Relaxed structures: Fm-3m SrO(100) on Pmc21 AlInN2(010) [wurtzite (10-10)]

4 cells of SrO(100) on 3 of AlInN2(010), with [001] along [001]; the film is strained by +4.3% and −4.2% in the plane and +0.4% along its normal. The learned potential PET-MAD placed the film on the substrate, for up to three pairs of terminations. DFT then relaxed up to 6 Å on each side of the interface, with the rest of the substrate held and the rest of the film rigid, and the same atoms of each slab alone.

The strained slab of Fm-3m SrO(100) alone (28 O and 28 Sr atoms), relaxed in r2SCAN+rVV10:
56
Lattice="0 5.3682 0 -9.8641 0 0 0 0 28.8" pbc="T T F"
Sr -9.013 0.116 6.691
Sr -4.081 0.113 6.691
Sr -6.547 2.8 6.691
Sr -1.615 2.796 6.691
O -6.547 0.076 6.752
O -1.615 0.083 6.752
O -9.013 2.762 6.752
O -4.081 2.765 6.752
O -9.013 0.102 9.216
Sr -6.547 0.107 9.243
O -4.081 0.102 9.216
Sr -1.615 0.105 9.243
Sr -9.013 2.79 9.242
O -6.547 2.785 9.216
Sr -4.081 2.79 9.242
O -1.615 2.787 9.216
Sr -9.012 0.104 11.817
O -6.546 0.104 11.817
Sr -4.08 0.104 11.817
O -1.614 0.104 11.817
O -9.012 2.789 11.817
Sr -6.546 2.789 11.817
O -4.08 2.789 11.817
Sr -1.614 2.789 11.817
O -9.012 0.104 14.402
Sr -6.546 0.104 14.402
O -4.08 0.104 14.402
Sr -1.614 0.104 14.402
Sr -9.012 2.789 14.402
O -6.546 2.789 14.402
Sr -4.08 2.789 14.402
O -1.614 2.789 14.402
Sr -9.012 0.104 16.986
O -6.546 0.104 16.986
Sr -4.08 0.104 16.986
O -1.614 0.104 16.986
O -9.012 2.789 16.986
Sr -6.546 2.789 16.986
O -4.08 2.789 16.986
Sr -1.614 2.789 16.986
O -9.013 0.099 19.571
Sr -6.547 0.108 19.571
O -4.081 0.099 19.571
Sr -1.615 0.108 19.571
Sr -9.014 2.792 19.571
O -6.547 2.783 19.571
Sr -4.081 2.792 19.571
O -1.615 2.783 19.571
Sr -9.014 0.103 22.128
O -6.548 0.092 22.054
Sr -4.082 0.103 22.128
O -1.616 0.092 22.054
O -9.014 2.776 22.054
Sr -6.548 2.787 22.128
O -4.082 2.776 22.054
Sr -1.615 2.787 22.128
